Relaxed structures from a DFT study of these cases:
- the reaction O-H* + Hf(NEtMe)4 → O-Hf(NEtMe)3* + HNEtMe (Hf(NEtMe)4 = tetrakis(ethylmethylamido)hafnium) at a full inhibitor layer of acetic acid (bound by AcOH + OH* → C2H3O2* + H2O; 3.4 per nm²), less one molecule per cell, on amorphous SiO2 with 4.1 OH per nm²
- tetrakis(ethylmethylamido)hafnium adsorbed on a full inhibitor layer of acetic acid (bound by AcOH + OH* → C2H3O2* + H2O; 3.4 per nm²), less one molecule per cell, on amorphous SiO2 with 4.1 OH per nm²
- the reaction [C2H3O2]* + Hf(NEtMe)4 → NEtMe* + [C2H3O2]Hf(NEtMe)3 (Hf(NEtMe)4 = tetrakis(ethylmethylamido)hafnium) at a full inhibitor layer of acetic acid (bound by AcOH + OH* → C2H3O2* + H2O; 3.4 per nm²), less one molecule per cell, on amorphous SiO2 with 4.1 OH per nm²
- the reaction O-H* + Hf(NEtMe)4 → O-Hf(NEtMe)3* + HNEtMe (Hf(NEtMe)4 = tetrakis(ethylmethylamido)hafnium) at a full inhibitor layer of acetic acid (bound by AcOH + OH* → C2H3O2* + H2O; 3.4 per nm²) on amorphous SiO2 with 4.1 OH per nm²
- tetrakis(ethylmethylamido)hafnium adsorbed on a full inhibitor layer of acetic acid (bound by AcOH + OH* → C2H3O2* + H2O; 3.4 per nm²) on amorphous SiO2 with 4.1 OH per nm²
- the reaction [C2H3O2]* + Hf(NEtMe)4 → NEtMe* + [C2H3O2]Hf(NEtMe)3 (Hf(NEtMe)4 = tetrakis(ethylmethylamido)hafnium) at a full inhibitor layer of acetic acid (bound by AcOH + OH* → C2H3O2* + H2O; 3.4 per nm²) on amorphous SiO2 with 4.1 OH per nm²

They can include metastable forms and reference structures, such as a clean host or a free molecule. Learned potentials proposed many of the starting structures, and made any amorphous part.

A slab (C8H20O64Si29), relaxed in r2SCAN+rVV10 with the first 34 atoms held:
121
Lattice="12.0481 0 0 -0.1842 12.0409 0 0 0 27.5" pbc="T T F"
H 6.495 8.504 6
H 1.397 2.37 6.221
H 5.891 4.253 6.189
H 11.44 11.547 6.235
O 0.269 11.591 6.618
O 0.771 2.226 6.933
O 8.161 3.645 7.092
H 10.633 4.226 7.212
Si 6.606 3.958 7.436
Si 6.571 8.685 7.449
Si 0.771 0.764 7.654
O 7.192 10.182 7.743
H 2.94 4.14 7.884
Si 9.444 3.98 8.027
O 5.941 2.668 8.148
O 7.549 7.546 8.092
O 5.076 8.57 8.086
O 2.237 0.405 8.21
O 6.488 5.182 8.481
O 9.145 0.083 8.704
O 11.695 0.874 8.784
O 9.067 5.368 8.81
O 3.884 10.753 8.875
O 9.703 2.679 8.951
Si 7.654 6.183 8.968
Si 7.948 10.878 9
Si 3.326 0.06 9.347
Si 10.2 1.178 9.301
Si 4.285 9.267 9.312
O 8.806 9.659 9.647
O 2.968 8.441 9.835
O 6.863 11.426 10.101
O 5.329 9.28 10.562
O 2.308 11.819 10.685
Si 3.007 4.298 9.331
O 3.013 5.893 9.471
O 4.476 1.163 9.666
Si 5.361 2.52 9.662
O 4.374 3.744 9.99
O 1.796 3.599 10.154
O 7.303 6.472 10.514
Si 2.855 7.025 10.582
O 6.552 2.673 10.773
O 10.324 1.074 10.903
Si 9.207 9.486 11.214
O 1.417 6.794 11.295
O 10.693 10.014 11.473
O 11.745 3.233 11.573
O 4.138 7.038 11.588
Si 1.314 3.307 11.678
O 9.013 7.973 11.731
Si 7.101 11.475 11.715
Si 10.483 2.303 11.944
O 9.071 3.156 11.859
Si 4.968 8.411 11.925
O 7.902 0.877 12.031
Si 7.592 2.448 11.992
Si 7.664 7.103 11.95
Si 2.009 0.291 12.135
O 8.197 10.377 12.094
O 1.994 1.925 12.218
O 0.315 11.837 12.326
O 6.408 7.975 12.523
O 1.705 4.574 12.644
Si 1.174 6.116 12.754
Si 11.44 10.604 12.779
O 5.88 11.266 12.76
O 3.977 9.253 12.879
O 7.954 5.94 13.018
O 11.7 6.125 13.327
O 0.295 9.359 13.277
O 2.735 11.608 13.262
O 10.747 1.777 13.434
O 7.066 2.834 13.48
H 9.296 3.873 13.708
H 5.638 5.488 13.733
O 1.929 7.166 13.754
O 10.405 11.218 13.878
Si 3.346 10.276 13.971
Si 1.136 8.481 14.349
Si 5.894 11.358 14.409
Si 10.247 0.654 14.5
Si 8.522 5.727 14.521
O 9.214 4.261 14.589
O 8.668 0.979 14.694
C 5.181 5.377 14.713
H 4.2 5.849 14.736
O 6.109 0.86 14.843
Si 7.345 1.89 14.801
O 9.676 6.825 14.844
H 5.05 4.309 14.901
Si 11.256 6.527 14.861
O 2.264 9.492 14.895
O 7.149 10.431 14.931
O 4.522 10.735 14.957
O 0.025 7.854 15.353
O 7.374 5.939 15.641
O 11.753 5.276 15.801
C 6.014 5.935 15.825
H 9.375 9.463 15.778
O 10.981 0.774 15.923
O 7.242 2.831 16.135
C 7.565 10.482 16.242
H 8.128 8.461 16.5
C 8.594 9.449 16.538
H 10.443 1.27 16.566
H 0.087 2.945 16.852
C 11.161 4.828 16.95
O 5.58 6.337 16.864
O 7.111 11.287 17.009
C 8.048 2.882 17.236
O 9.1 2.298 17.298
O 10.132 5.295 17.357
H 9.01 9.615 17.527
C 11.959 3.739 17.579
H 0.887 4.134 17.865
H 7.474 4.776 17.964
C 7.469 3.738 18.303
H 11.436 3.35 18.447
H 6.431 3.46 18.484
H 8.063 3.652 19.207

A slab (C20H52HfN4O64Si29), relaxed in r2SCAN+rVV10 with the first 34 atoms held:
170
Lattice="12.0481 0 0 -0.1842 12.0409 0 0 0 30" pbc="T T F"
H 6.495 8.504 6
H 1.397 2.37 6.221
H 5.891 4.253 6.189
H 11.44 11.547 6.236
O 0.269 11.591 6.618
O 0.771 2.226 6.933
O 8.161 3.645 7.092
H 10.633 4.226 7.212
Si 6.606 3.958 7.436
Si 6.571 8.685 7.449
Si 0.771 0.764 7.654
O 7.192 10.182 7.744
H 2.94 4.14 7.884
Si 9.444 3.98 8.027
O 5.941 2.668 8.148
O 7.549 7.546 8.092
O 5.076 8.57 8.086
O 2.237 0.405 8.21
O 6.488 5.182 8.481
O 9.145 0.083 8.704
O 11.695 0.874 8.784
O 9.067 5.368 8.81
O 3.884 10.753 8.875
O 9.703 2.679 8.951
Si 7.654 6.183 8.968
Si 7.948 10.878 9.001
Si 3.326 0.06 9.346
Si 10.2 1.178 9.301
Si 4.285 9.267 9.312
O 8.806 9.659 9.647
O 2.968 8.441 9.835
O 6.863 11.426 10.101
O 5.329 9.28 10.562
O 2.308 11.819 10.685
Si 3.001 4.301 9.334
O 2.978 5.894 9.493
O 4.474 1.168 9.668
Si 5.36 2.526 9.664
O 4.376 3.754 9.985
O 1.799 3.578 10.15
O 7.304 6.466 10.519
Si 2.838 7.032 10.604
O 6.55 2.681 10.779
O 10.329 1.07 10.902
Si 9.227 9.479 11.209
O 1.416 6.798 11.355
O 10.724 9.981 11.457
O 11.759 3.237 11.585
O 4.137 7.045 11.592
Si 1.331 3.306 11.681
O 9.009 7.969 11.728
Si 7.117 11.467 11.712
O 9.083 3.148 11.848
Si 10.501 2.297 11.943
Si 7.646 7.121 11.949
Si 4.956 8.424 11.923
O 7.888 0.879 12.034
Si 7.595 2.452 11.993
Si 2.021 0.291 12.14
O 8.238 10.394 12.088
O 2.005 1.923 12.227
O 0.329 11.83 12.318
O 6.408 8.022 12.504
O 1.759 4.565 12.641
Si 1.219 6.104 12.824
Si 11.474 10.578 12.76
O 5.908 11.216 12.761
O 3.964 9.262 12.878
O 7.876 5.989 13.065
O 0.355 9.352 13.248
O 2.754 11.622 13.273
O 10.769 1.753 13.422
O 7.102 2.843 13.494
H 9.314 3.921 13.521
O 11.79 6.023 13.489
O 1.974 7.179 13.793
O 10.429 11.187 13.853
Si 3.351 10.283 13.981
O 9.336 4.286 14.417
Si 1.158 8.487 14.367
Si 5.921 11.338 14.404
Si 10.28 0.623 14.481
Si 8.621 5.729 14.472
O 8.699 0.942 14.679
O 6.136 0.845 14.804
Si 7.383 1.869 14.791
H 2.999 3.768 14.776
O 9.693 6.897 14.803
H 4.748 3.712 14.904
H 5.157 6.873 14.853
O 2.276 9.513 14.92
Si 11.281 6.515 14.99
H 6.562 7.939 15.028
O 7.191 10.445 14.964
O 4.552 10.714 14.957
H 0.878 4.232 15.23
O 0.022 7.912 15.36
C 3.818 3.528 15.452
H 11.449 3.34 15.568
C 5.85 7.32 15.572
H 3.797 2.48 15.743
O 7.583 5.644 15.731
O 11.033 0.704 15.894
H 9.689 10.09 15.891
C 0.1 4.076 15.983
O 7.312 2.729 16.167
N 11.464 5.353 16.188
H 8.666 8.719 16.223
C 7.664 10.602 16.245
C 6.53 6.216 16.302
H 5.265 7.908 16.281
H 10.569 1.258 16.545
O 3.542 5.662 16.522
C 8.857 9.752 16.512
C 3.811 4.423 16.654
H 1.365 2.671 17.006
O 7.148 11.369 17.015
H 9.756 4.621 17.216
O 9.157 2.18 17.337
C 7.997 2.512 17.333
C 0.733 3.526 17.251
C 10.538 5.382 17.316
H 1.945 7.432 17.293
O 6.181 5.776 17.382
H 10.059 6.361 17.392
H 9.128 9.819 17.562
O 4.144 3.979 17.787
H 1.343 4.282 17.753
H 4.725 9.88 17.769
H 6.871 8.563 17.907
H -0.025 3.173 17.953
H 0.503 6.786 18.053
H 11.062 5.209 18.258
C 1.452 7.292 18.258
H 3.249 9.068 18.301
H 6.246 2.18 18.467
C 7.163 2.768 18.531
H 6.845 3.813 18.536
C 4.284 9.267 18.572
Hf 4.223 6.111 18.667
H 1.216 8.289 18.657
N 5.014 8.023 18.759
C 6.444 8.25 18.881
N 2.291 6.513 19.147
H 6.932 7.303 19.13
H 7.723 2.529 19.43
H 4.27 9.889 19.476
H 6.557 10.299 19.618
C 6.852 9.293 19.918
H 7.938 9.29 20.041
H 3.917 3.4 20.051
H 0.601 5.968 20.266
N 4.875 5.239 20.392
C 1.652 6.259 20.43
H 7.613 5.551 20.626
C 4.563 3.878 20.787
H 5.456 3.247 20.893
H 2.143 5.406 20.905
H 6.402 9.077 20.889
H 1.219 8.33 20.953
H 5.635 7.007 21.18
C 5.634 5.941 21.419
C 1.708 7.453 21.38
C 7.076 5.46 21.574
H 2.749 7.713 21.584
H 4.045 3.865 21.758
H 7.125 4.417 21.89
H 7.601 6.057 22.323
H 1.215 7.223 22.327
H 5.117 5.841 22.388

A slab (C9H25NO62Si29), relaxed in r2SCAN+rVV10 with the first 34 atoms held:
126
Lattice="12.0481 0 0 -0.1842 12.0409 0 0 0 30" pbc="T T F"
H 6.495 8.504 6
H 1.397 2.37 6.221
H 5.891 4.253 6.189
H 11.44 11.547 6.235
O 0.269 11.591 6.618
O 0.771 2.226 6.933
O 8.161 3.645 7.092
H 10.633 4.226 7.212
Si 6.606 3.958 7.436
Si 6.571 8.685 7.449
Si 0.771 0.764 7.654
O 7.192 10.182 7.744
H 2.94 4.14 7.884
Si 9.444 3.98 8.027
O 5.941 2.668 8.148
O 7.549 7.546 8.092
O 5.076 8.57 8.086
O 2.237 0.405 8.21
O 6.488 5.182 8.481
O 9.145 0.083 8.704
O 11.695 0.874 8.784
O 9.067 5.368 8.81
O 3.884 10.753 8.875
O 9.703 2.679 8.951
Si 7.654 6.183 8.968
Si 7.948 10.878 9.001
Si 3.326 0.06 9.346
Si 10.2 1.178 9.301
Si 4.285 9.267 9.312
O 8.806 9.659 9.647
O 2.968 8.441 9.835
O 6.863 11.426 10.101
O 5.329 9.28 10.562
O 2.308 11.819 10.685
Si 3.003 4.297 9.333
O 3.001 5.891 9.482
O 4.477 1.163 9.666
Si 5.36 2.521 9.663
O 4.372 3.744 9.99
O 1.792 3.588 10.15
O 7.315 6.462 10.523
Si 2.847 7.028 10.59
O 6.551 2.67 10.776
O 10.326 1.073 10.902
Si 9.216 9.484 11.21
O 1.413 6.801 11.311
O 10.706 10.008 11.451
O 11.75 3.229 11.596
O 4.137 7.041 11.59
Si 1.323 3.308 11.68
O 9.018 7.973 11.731
Si 7.106 11.468 11.714
O 9.074 3.15 11.864
Si 4.966 8.415 11.923
O 7.906 0.871 12.031
Si 10.487 2.294 11.95
Si 7.595 2.44 11.991
Si 7.669 7.106 11.958
Si 2.012 0.294 12.136
O 8.209 10.377 12.092
O 2.004 1.928 12.222
O 0.314 11.848 12.321
O 6.409 7.985 12.516
O 1.727 4.577 12.635
Si 1.176 6.115 12.772
Si 11.457 10.595 12.757
O 5.888 11.253 12.759
O 3.977 9.256 12.878
O 7.956 5.976 13.061
O 0.338 9.365 13.234
O 2.738 11.613 13.264
O 10.742 1.748 13.433
O 11.709 6.088 13.357
O 7.076 2.818 13.485
H 9.257 3.876 13.676
O 1.93 7.169 13.767
O 10.407 11.184 13.854
H 5.359 6.312 14.019
Si 3.343 10.278 13.972
H 5.613 4.589 14.213
Si 1.134 8.49 14.346
Si 5.897 11.347 14.407
Si 10.254 0.614 14.492
Si 8.564 5.735 14.544
H 11.843 3.775 14.575
O 9.207 4.247 14.567
O 8.678 0.949 14.701
C 5.267 5.487 14.726
O 6.117 0.848 14.841
Si 7.36 1.869 14.802
Si 11.334 6.484 14.927
O 9.729 6.792 14.914
O 2.265 9.499 14.899
O 7.15 10.422 14.939
H 4.229 5.377 15.027
O 4.525 10.729 14.956
H 2.183 3.928 15.301
O -0.001 7.914 15.339
H 1.5 2.323 15.606
C 0.042 3.903 15.629
O 7.447 5.919 15.715
H 9.434 9.524 15.745
O 11.008 0.683 15.906
C 1.446 3.376 15.887
C 6.104 5.759 15.933
N 11.92 5.311 15.975
O 7.261 2.785 16.153
H 11.357 3.31 16.186
C 7.606 10.502 16.233
H 10.551 1.249 16.549
H 8.217 8.491 16.463
C 8.659 9.488 16.512
H 1.723 3.447 16.94
O 7.17 11.314 17.004
O 5.688 5.865 17.05
O 9.199 2.385 17.235
C 8.071 2.809 17.249
C -0.069 5.591 17.405
H 9.081 9.658 17.498
H 11.753 6.641 17.598
H 0.927 5.394 17.808
H 11.255 4.975 17.952
H 7.117 4.454 18.189
C 7.395 3.423 18.422
H 6.464 2.89 18.619
H 8.048 3.384 19.288

A slab (C20H52HfN4O64Si29), relaxed in r2SCAN+rVV10 with the first 34 atoms held:
170
Lattice="12.0481 0 0 -0.1842 12.0409 0 0 0 30" pbc="T T F"
H 6.495 8.504 6
H 1.397 2.37 6.221
H 5.891 4.253 6.189
H 11.44 11.547 6.236
O 0.269 11.591 6.618
O 0.771 2.226 6.933
O 8.161 3.645 7.092
H 10.633 4.226 7.212
Si 6.606 3.958 7.436
Si 6.571 8.685 7.449
Si 0.771 0.764 7.654
O 7.192 10.182 7.744
H 2.94 4.14 7.884
Si 9.444 3.98 8.027
O 5.941 2.668 8.148
O 7.549 7.546 8.092
O 5.076 8.57 8.086
O 2.237 0.405 8.21
O 6.488 5.182 8.481
O 9.145 0.083 8.704
O 11.695 0.874 8.784
O 9.067 5.368 8.81
O 3.884 10.753 8.875
O 9.703 2.679 8.951
Si 7.654 6.183 8.968
Si 7.948 10.878 9.001
Si 3.326 0.06 9.346
Si 10.2 1.178 9.301
Si 4.285 9.267 9.312
O 8.806 9.659 9.647
O 2.968 8.441 9.835
O 6.863 11.426 10.101
O 5.329 9.28 10.562
O 2.308 11.819 10.685
Si 2.992 4.297 9.329
O 2.976 5.89 9.491
O 4.471 1.166 9.663
Si 5.35 2.526 9.658
O 4.366 3.752 9.984
O 1.784 3.562 10.122
O 7.307 6.463 10.52
Si 2.834 7.03 10.596
O 6.529 2.667 10.775
O 10.337 1.098 10.904
Si 9.208 9.481 11.214
O 1.408 6.809 11.336
O 10.699 9.992 11.479
O 11.734 3.282 11.565
O 4.131 7.044 11.591
Si 1.305 3.312 11.654
O 9.005 7.972 11.74
Si 7.112 11.486 11.712
O 9.047 3.178 11.759
Si 10.459 2.362 11.925
Si 4.969 8.411 11.922
O 7.897 0.89 12.048
Si 7.6 2.47 11.969
Si 7.665 7.089 11.957
Si 2 0.294 12.129
O 8.208 10.387 12.092
O 1.963 1.923 12.207
O 0.32 11.809 12.335
O 6.405 7.963 12.525
O 1.756 4.573 12.592
Si 1.221 6.1 12.801
Si 11.437 10.588 12.787
O 5.892 11.258 12.758
O 3.995 9.262 12.89
O 7.968 5.934 13.036
O 0.264 9.34 13.325
O 2.744 11.624 13.253
O 10.742 1.801 13.401
O 11.754 6.072 13.409
O 7.073 2.851 13.465
O 1.973 7.202 13.747
O 10.394 11.22 13.87
H 5.645 4.704 14.018
Si 3.35 10.296 13.963
H 5.182 6.388 14.165
Si 1.16 8.48 14.366
Si 5.898 11.373 14.398
Si 10.284 0.674 14.463
Si 8.569 5.7 14.512
O 9.235 4.241 14.565
O 8.711 0.991 14.722
C 5.233 5.443 14.708
O 6.136 0.875 14.825
Si 7.377 1.896 14.757
Si 11.288 6.519 14.913
O 9.701 6.815 14.875
O 2.272 9.519 14.898
H 4.235 5.156 15.03
O 7.133 10.442 14.964
O 4.521 10.771 14.951
H 9.492 3.864 15.434
O 1.529 4.826 15.434
O 0.083 7.826 15.399
O 7.414 5.92 15.663
H 9.342 9.367 15.689
O 11.103 0.771 15.848
C 6.125 5.615 15.889
O 11.489 5.337 16.058
O 7.342 2.76 16.154
C 0.615 4.673 16.209
C 7.653 10.543 16.224
H 10.795 1.453 16.458
H 3.384 7.392 16.527
C 8.628 9.456 16.508
H 8.092 8.504 16.57
O 9.447 2.922 16.895
O 5.743 5.538 17.035
H 4.57 9.338 17.009
O 7.333 11.426 16.977
C 8.272 2.688 17.14
H 4.221 3.68 17.107
H 1.252 2.917 17.204
H 3.034 5.822 17.24
C 0.643 3.794 17.411
H 9.136 9.648 17.449
C 3.061 6.892 17.456
H 4.98 2.185 17.671
H 11.689 3.522 17.73
H 2.025 7.218 17.652
C 4.342 3.031 17.975
H 5.913 9.031 18.126
C 4.885 9.397 18.052
H 3.355 2.606 18.203
H 1.126 4.35 18.221
H 8.043 5.082 18.186
H 8.953 6.575 18.28
H 4.878 10.452 18.337
H 7.278 1.347 18.39
C 7.719 2.345 18.458
N 3.924 7.16 18.582
H 6.893 3.038 18.696
C 8.38 5.85 18.888
H 2.961 8.988 18.946
C 3.978 8.565 18.953
N 4.895 3.757 19.103
H 8.494 2.374 19.218
Hf 5.265 5.807 19.326
H 10.141 4.691 19.407
N 7.214 6.488 19.462
H 8.088 8.414 19.538
C 9.322 5.213 19.909
H 5.293 1.917 20.044
H 4.333 8.638 19.987
C 7.548 7.701 20.182
H 2.81 2.324 20.296
C 4.905 2.917 20.3
H 8.781 4.495 20.53
H 6.641 8.197 20.535
H 9.764 5.961 20.57
H 2.875 6.861 20.949
C 3.543 2.769 20.972
H 5.61 3.34 21.024
H 8.176 7.523 21.066
H 3.178 3.748 21.286
N 4.8 6.12 21.308
C 3.527 6.622 21.79
H 3.609 2.126 21.853
H 6.717 5.653 21.962
H 2.995 5.901 22.426
C 5.762 5.97 22.392
H 3.66 7.537 22.392
H 5.945 6.953 22.863
H 5.143 4.001 23.084
C 5.36 4.989 23.493
H 4.475 5.328 24.034
H 6.17 4.889 24.218

A slab (C20H52HfN4O64Si29), relaxed in r2SCAN+rVV10 with the first 34 atoms held:
170
Lattice="12.0481 0 0 -0.1842 12.0409 0 0 0 30" pbc="T T F"
H 6.495 8.504 6
H 1.397 2.37 6.221
H 5.891 4.253 6.189
H 11.44 11.547 6.236
O 0.269 11.591 6.618
O 0.771 2.226 6.933
O 8.161 3.645 7.092
H 10.633 4.226 7.212
Si 6.606 3.958 7.436
Si 6.571 8.685 7.449
Si 0.771 0.764 7.654
O 7.192 10.182 7.744
H 2.94 4.14 7.884
Si 9.444 3.98 8.027
O 5.941 2.668 8.148
O 7.549 7.546 8.092
O 5.076 8.57 8.086
O 2.237 0.405 8.21
O 6.488 5.182 8.481
O 9.145 0.083 8.704
O 11.695 0.874 8.784
O 9.067 5.368 8.81
O 3.884 10.753 8.875
O 9.703 2.679 8.951
Si 7.654 6.183 8.968
Si 7.948 10.878 9.001
Si 3.326 0.06 9.346
Si 10.2 1.178 9.301
Si 4.285 9.267 9.312
O 8.806 9.659 9.647
O 2.968 8.441 9.835
O 6.863 11.426 10.101
O 5.329 9.28 10.562
O 2.308 11.819 10.685
Si 2.993 4.297 9.329
O 2.977 5.89 9.489
O 4.471 1.166 9.663
Si 5.35 2.525 9.658
O 4.366 3.752 9.985
O 1.785 3.562 10.122
O 7.307 6.463 10.519
Si 2.834 7.03 10.595
O 6.529 2.666 10.774
O 10.337 1.098 10.904
Si 9.207 9.481 11.214
O 1.408 6.808 11.334
O 10.698 9.992 11.48
O 11.734 3.281 11.565
O 4.132 7.043 11.59
Si 1.305 3.312 11.654
O 9.005 7.971 11.741
Si 7.111 11.486 11.712
O 9.047 3.178 11.759
Si 10.459 2.362 11.925
Si 4.968 8.41 11.922
O 7.898 0.889 12.049
Si 7.6 2.47 11.968
Si 7.665 7.088 11.957
Si 2 0.294 12.129
O 8.206 10.385 12.092
O 1.963 1.923 12.207
O 0.32 11.809 12.336
O 6.404 7.961 12.525
O 1.756 4.573 12.592
Si 1.221 6.1 12.799
Si 11.435 10.589 12.788
O 5.892 11.26 12.757
O 3.995 9.261 12.89
O 7.969 5.933 13.036
O 0.261 9.342 13.328
O 2.743 11.623 13.253
O 10.742 1.801 13.401
O 11.753 6.072 13.406
O 7.072 2.851 13.464
O 1.972 7.204 13.745
O 10.392 11.221 13.87
H 5.639 4.693 14.022
Si 3.349 10.295 13.963
H 5.181 6.379 14.163
Si 1.159 8.48 14.367
Si 5.897 11.374 14.397
Si 10.282 0.675 14.463
Si 8.569 5.695 14.511
O 9.237 4.237 14.561
O 8.71 0.994 14.723
C 5.23 5.435 14.71
O 6.135 0.875 14.827
Si 7.375 1.897 14.757
Si 11.288 6.515 14.911
O 9.701 6.809 14.878
O 2.271 9.518 14.899
H 4.23 5.152 15.032
O 7.133 10.445 14.964
O 4.522 10.767 14.95
H 9.494 3.859 15.431
O 1.537 4.835 15.425
O 0.082 7.823 15.399
O 7.412 5.911 15.66
H 9.319 9.341 15.69
O 11.102 0.772 15.849
C 6.123 5.607 15.889
O 11.494 5.329 16.052
O 7.338 2.764 16.152
C 0.623 4.67 16.198
C 7.65 10.545 16.226
H 10.791 1.453 16.459
H 3.401 7.441 16.524
C 8.616 9.45 16.515
H 8.067 8.507 16.595
O 9.442 2.924 16.895
O 5.743 5.531 17.036
O 7.332 11.43 16.979
C 8.265 2.7 17.14
H 4.157 3.689 17.105
H 4.483 9.437 17.07
H 1.229 2.881 17.152
H 3.053 5.856 17.204
C 0.657 3.776 17.39
C 3.075 6.922 17.442
H 9.135 9.649 17.448
H 4.974 2.212 17.634
H 2.038 7.241 17.639
H 11.704 3.532 17.736
C 4.313 3.031 17.961
H 5.86 9.096 18.132
C 4.826 9.45 18.105
H 3.345 2.571 18.197
H 1.187 4.303 18.188
H 8.041 5.098 18.158
H 8.883 6.63 18.222
H 7.263 1.379 18.405
H 4.814 10.489 18.441
C 7.707 2.377 18.46
N 3.932 7.171 18.577
H 6.881 3.074 18.685
C 8.374 5.876 18.851
C 3.957 8.564 18.991
H 2.93 8.962 19.016
N 4.857 3.758 19.092
H 8.479 2.415 19.223
H 10.205 4.792 19.261
Hf 5.251 5.8 19.329
N 7.209 6.458 19.483
H 8.032 8.406 19.558
C 9.399 5.279 19.815
H 5.303 1.922 20.023
H 4.328 8.612 20.021
C 7.532 7.671 20.209
H 2.817 2.254 20.288
C 4.892 2.912 20.284
H 9.85 6.044 20.45
H 8.927 4.539 20.466
H 6.624 8.137 20.6
H 2.834 6.814 20.909
C 3.536 2.728 20.959
H 5.588 3.349 21.007
H 8.194 7.496 21.069
H 3.143 3.697 21.267
N 4.764 6.104 21.307
H 3.625 2.093 21.845
C 3.473 6.587 21.763
H 6.672 5.666 22.004
H 2.94 5.858 22.389
C 5.703 5.969 22.413
H 3.58 7.505 22.365
H 5.86 6.955 22.887
H 5.109 3.987 23.092
C 5.291 4.981 23.504
H 4.385 5.302 24.019
H 6.082 4.9 24.253

A slab (C8H20O64Si29), relaxed in r2SCAN+rVV10 with the first 34 atoms held:
121
Lattice="12.0481 0 0 -0.1842 12.0409 0 0 0 27.5" pbc="T T F"
H 6.495 8.504 6
H 1.397 2.37 6.221
H 5.891 4.253 6.189
H 11.44 11.547 6.235
O 0.269 11.591 6.618
O 0.771 2.226 6.933
O 8.161 3.645 7.092
H 10.633 4.226 7.212
Si 6.606 3.958 7.436
Si 6.571 8.685 7.449
Si 0.771 0.764 7.654
O 7.192 10.182 7.743
H 2.94 4.14 7.884
Si 9.444 3.98 8.027
O 5.941 2.668 8.148
O 7.549 7.546 8.092
O 5.076 8.57 8.086
O 2.237 0.405 8.21
O 6.488 5.182 8.481
O 9.145 0.083 8.704
O 11.695 0.874 8.784
O 9.067 5.368 8.81
O 3.884 10.753 8.875
O 9.703 2.679 8.951
Si 7.654 6.183 8.968
Si 7.948 10.878 9
Si 3.326 0.06 9.347
Si 10.2 1.178 9.301
Si 4.285 9.267 9.312
O 8.806 9.659 9.647
O 2.968 8.441 9.835
O 6.863 11.426 10.101
O 5.329 9.28 10.562
O 2.308 11.819 10.685
Si 2.997 4.297 9.327
O 2.993 5.891 9.474
O 4.471 1.165 9.663
Si 5.35 2.524 9.655
O 4.367 3.749 9.986
O 1.788 3.571 10.125
O 7.313 6.46 10.522
Si 2.841 7.025 10.585
O 6.536 2.663 10.761
O 10.336 1.1 10.905
Si 9.203 9.484 11.217
O 1.41 6.789 11.309
O 10.688 10.011 11.494
O 11.739 3.28 11.564
O 4.134 7.039 11.584
Si 1.31 3.311 11.655
O 9.006 7.974 11.742
Si 7.107 11.489 11.711
O 9.045 3.181 11.758
Si 10.458 2.368 11.923
Si 4.97 8.406 11.92
Si 7.597 2.475 11.962
Si 7.668 7.086 11.962
Si 2.006 0.291 12.133
O 7.892 0.893 12.056
O 8.199 10.387 12.094
O 1.969 1.922 12.206
O 0.324 11.814 12.351
O 6.407 7.962 12.522
O 1.76 4.57 12.6
Si 1.225 6.1 12.782
Si 11.421 10.608 12.804
O 5.882 11.258 12.75
O 3.995 9.255 12.888
O 7.968 5.937 13.047
O 2.753 11.619 13.255
O 10.736 1.819 13.406
O 7.049 2.869 13.445
O 11.759 6.066 13.391
O 0.23 9.354 13.355
O 1.967 7.22 13.713
O 10.382 11.256 13.885
Si 3.355 10.286 13.964
H 5.572 4.822 14.104
H 5.161 6.509 14.347
Si 1.153 8.481 14.36
Si 5.894 11.378 14.389
Si 10.257 0.71 14.474
Si 8.553 5.712 14.533
O 9.199 4.234 14.582
O 8.687 1.043 14.736
Si 7.339 1.924 14.743
O 6.114 0.883 14.803
C 5.204 5.537 14.843
Si 11.297 6.503 14.896
O 9.716 6.806 14.87
O 2.27 9.514 14.895
O 7.155 10.478 14.948
O 4.533 10.749 14.956
H 4.212 5.253 15.184
H 9.483 3.891 15.45
O 0.1 7.798 15.402
O 1.581 4.909 15.464
O 7.436 5.96 15.695
H 9.421 9.525 15.678
O 11.047 0.826 15.877
O 11.495 5.292 16.017
C 6.14 5.623 16.003
O 7.215 2.801 16.129
C 0.641 4.669 16.182
C 7.656 10.579 16.216
H 10.661 1.457 16.497
H 8.209 8.555 16.49
C 8.686 9.538 16.483
O 9.275 2.935 16.999
O 7.278 11.423 16.988
H 1.265 2.85 17.07
C 8.069 2.864 17.167
O 5.844 5.468 17.153
C 0.654 3.713 17.327
H 9.163 9.724 17.441
H 11.697 3.419 17.616
H 1.127 4.217 18.174
C 7.386 2.86 18.481
H 6.626 3.644 18.482
H 6.875 1.901 18.594
H 8.103 3.006 19.282
